Relaxed structures from a DFT study of the Ta-terminated rock-salt TaN(111) / hcp Ru(0001) junction

They can include metastable forms and reference structures, such as a clean host or a free molecule. Learned potentials proposed many of the starting structures, and made any amorphous part.

The stack (12 N, 20 Ru and 12 Ta atoms), relaxed in r2SCAN under constraints:
44
Lattice="5.3967 0 0 -2.6984 4.6737 0 0 0 33" pbc="T T F"
N 1.799 0 6.5
N -0.899 1.558 6.5
N 1.799 3.116 6.5
Ta 3.598 0 7.765
Ta 0.899 1.558 7.765
Ta -1.799 3.116 7.765
N 0 0 9.03
N 2.698 1.558 9.03
N 0 3.116 9.03
Ta 1.863 0.113 10.349
Ta 1.867 3.012 10.34
Ta 4.373 1.561 10.39
N 0.843 1.55 11.632
N -1.819 3.303 11.649
N 0.874 4.493 11.654
Ta 2.76 1.559 12.752
Ta 5.264 0.122 12.976
Ta -0.129 2.975 12.96
N 1.762 0.028 14.009
N 1.736 3.091 14.116
N 4.312 1.561 14.338
Ta 0.813 1.519 15.421
Ta 3.496 3.19 15.449
Ta 0.737 4.64 15.456
Ru 1.696 0.012 17.643
Ru 4.522 0.042 17.655
Ru 3.013 2.238 17.671
Ru 0.277 2.433 17.659
Ru 1.663 1.574 19.827
Ru 4.396 1.574 19.812
Ru 0.369 3.938 19.827
Ru 3.064 3.88 19.826
Ru 1.698 0.014 21.933
Ru 4.406 0.014 21.943
Ru 0.344 2.359 21.949
Ru 3.044 2.345 21.95
Ru 1.7 1.576 24.072
Ru 4.398 1.576 24.072
Ru 0.35 3.913 24.072
Ru 3.049 3.913 24.072
Ru 1.7 0.018 26.205
Ru 4.398 0.018 26.205
Ru 0.35 2.355 26.205
Ru 3.049 2.355 26.205

The stack (12 N, 20 Ru and 12 Ta atoms), relaxed in r2SCAN under constraints:
44
Lattice="5.3967 0 0 -2.6984 4.6737 0 0 0 33" pbc="T T F"
N 1.799 0 6.5
N -0.899 1.558 6.5
N 1.799 3.116 6.5
Ta 3.598 0 7.765
Ta 0.899 1.558 7.765
Ta -1.799 3.116 7.765
N 0 0 9.03
N 2.698 1.558 9.03
N 0 3.116 9.03
Ta 1.679 3.118 10.338
Ta -0.84 4.556 10.345
Ta -0.842 1.666 10.389
N 3.604 0.059 11.636
N 1.072 1.49 11.635
N 3.449 3.226 11.667
Ta -0.035 3.061 12.754
Ta -0.066 0.202 12.944
Ta 2.847 1.62 12.994
N 1.827 0.011 14.008
N 1.797 3.202 14.118
N -0.814 1.724 14.339
Ta 3.593 0.106 15.42
Ta 1.003 1.617 15.447
Ta -1.762 3.282 15.457
Ru 1.853 0.089 17.639
Ru 4.657 0.1 17.657
Ru 3.166 2.296 17.653
Ru 0.421 2.503 17.671
Ru -0.842 1.64 19.812
Ru 1.819 1.642 19.825
Ru -2.178 3.948 19.826
Ru 0.523 4.008 19.823
Ru 1.854 0.082 21.931
Ru 4.561 0.083 21.946
Ru 0.499 2.427 21.949
Ru 3.198 2.412 21.941
Ru -0.845 1.641 24.069
Ru 1.854 1.641 24.069
Ru -2.194 3.978 24.069
Ru 0.505 3.978 24.069
Ru 1.854 0.083 26.203
Ru 4.552 0.083 26.203
Ru 0.505 2.42 26.203
Ru 3.203 2.42 26.203

The stack (12 N, 20 Ru and 12 Ta atoms), relaxed in r2SCAN under constraints:
44
Lattice="5.3967 0 0 -2.6984 4.6737 0 0 0 33" pbc="T T F"
N 1.799 0 6.5
N -0.899 1.558 6.5
N 1.799 3.116 6.5
Ta 3.598 0 7.765
Ta 0.899 1.558 7.765
Ta -1.799 3.116 7.765
N 0 0 9.03
N 2.698 1.558 9.03
N 0 3.116 9.03
Ta -0.832 1.675 10.348
Ta 1.676 3.098 10.341
Ta -0.851 4.564 10.39
N 3.766 0.063 11.617
N 0.904 1.493 11.655
N 3.446 2.992 11.667
Ta -0.042 3.173 12.759
Ta 2.639 1.338 12.948
Ta -2.569 4.593 12.994
N -0.872 1.54 14.007
N 1.782 3.01 14.121
N -0.849 4.505 14.342
Ta 0.868 1.448 15.431
Ta 0.971 4.604 15.443
Ta 3.611 2.936 15.46
Ru 4.525 1.457 17.642
Ru 1.938 1.442 17.659
Ru 0.403 3.715 17.671
Ru -2.253 3.924 17.655
Ru 0.497 2.209 19.826
Ru 3.193 2.271 19.828
Ru -0.868 4.576 19.812
Ru 1.795 4.575 19.825
Ru 1.836 1.46 21.947
Ru 4.527 1.462 21.931
Ru 0.474 3.791 21.948
Ru 3.171 3.807 21.942
Ru 0.476 2.239 24.07
Ru 3.175 2.239 24.07
Ru -0.873 4.576 24.07
Ru 1.825 4.576 24.07
Ru 1.825 1.46 26.203
Ru 4.524 1.46 26.203
Ru 0.476 3.797 26.203
Ru 3.175 3.797 26.203

The stack (12 N, 20 Ru and 12 Ta atoms), relaxed in r2SCAN under constraints:
44
Lattice="5.3967 0 0 -2.6984 4.6737 0 0 0 33" pbc="T T F"
N 1.799 0 6.5
N -0.899 1.558 6.5
N 1.799 3.116 6.5
Ta 3.598 0 7.765
Ta 0.899 1.558 7.765
Ta -1.799 3.116 7.765
N 0 0 9.03
N 2.698 1.558 9.03
N 0 3.116 9.03
Ta -0.829 1.453 10.341
Ta 1.866 3.228 10.349
Ta 1.674 0.004 10.389
N 0.844 4.666 11.623
N 0.879 1.745 11.651
N 3.573 2.935 11.65
Ta 0.056 0.001 12.753
Ta 2.571 1.417 12.955
Ta -0.136 3.248 12.967
N 1.756 3.14 14.013
N 4.437 1.541 14.112
N 1.613 0.009 14.333
Ta 0.812 4.644 15.429
Ta 0.796 1.632 15.463
Ta 3.44 3.089 15.463
Ru 2.969 0.887 17.635
Ru 1.695 3.128 17.607
Ru -0.865 3.154 17.629
Ru 0.305 0.666 17.65
Ru 1.691 0.018 19.821
Ru 4.339 0.011 19.839
Ru 0.376 2.307 19.838
Ru 3.065 2.391 19.84
Ru 1.697 1.572 21.986
Ru 4.392 1.572 21.987
Ru 0.344 3.905 21.988
Ru 3.042 3.91 21.986
Ru 1.695 0.011 24.095
Ru 4.393 0.011 24.095
Ru 0.346 2.347 24.095
Ru 3.044 2.347 24.095
Ru 1.695 1.568 26.229
Ru 4.393 1.568 26.229
Ru 0.346 3.905 26.229
Ru 3.044 3.905 26.229

One of the parted halves (12 N and 12 Ta atoms), relaxed in r2SCAN with the first 9 atoms held:
24
Lattice="5.3967 0 0 -2.6984 4.6737 0 0 0 33" pbc="T T F"
N 1.799 0 6.5
N -0.899 1.558 6.5
N 1.799 3.116 6.5
Ta 3.598 0 7.765
Ta 0.899 1.558 7.765
Ta -1.799 3.116 7.765
N 0 0 9.03
N 2.698 1.558 9.03
N 0 3.116 9.03
Ta 1.667 3.118 10.341
Ta -0.776 1.63 10.376
Ta -0.776 4.603 10.375
N 3.492 3.118 11.519
N 3.761 0.075 11.728
N 1.063 1.483 11.727
Ta -0.016 3.117 12.745
Ta 2.899 1.635 13.022
Ta -2.497 4.602 13.026
N 1.736 3.119 14.079
N 2.062 0.046 14.162
N -0.64 1.515 14.165
Ta -1.619 3.117 15.26
Ta 1.11 1.572 15.392
Ta 1.108 4.661 15.394

One of the parted halves (20 Ru atoms), relaxed in r2SCAN with the first 8 atoms held:
20
Lattice="5.3967 0 0 -2.6984 4.6737 0 0 0 33" pbc="T T F"
Ru 1.7 1.576 24.072
Ru 4.398 1.576 24.072
Ru 0.35 3.913 24.072
Ru 3.049 3.913 24.072
Ru 1.7 0.018 26.205
Ru 4.398 0.018 26.205
Ru 0.35 2.355 26.205
Ru 3.049 2.355 26.205
Ru 1.7 0.016 17.733
Ru 4.4 0.016 17.733
Ru 0.351 2.354 17.731
Ru 3.051 2.355 17.733
Ru 1.701 1.577 19.788
Ru 4.399 1.576 19.787
Ru 0.352 3.913 19.787
Ru 3.05 3.913 19.785
Ru 1.7 0.013 21.938
Ru 4.399 0.014 21.937
Ru 0.351 2.35 21.937
Ru 3.05 2.351 21.937
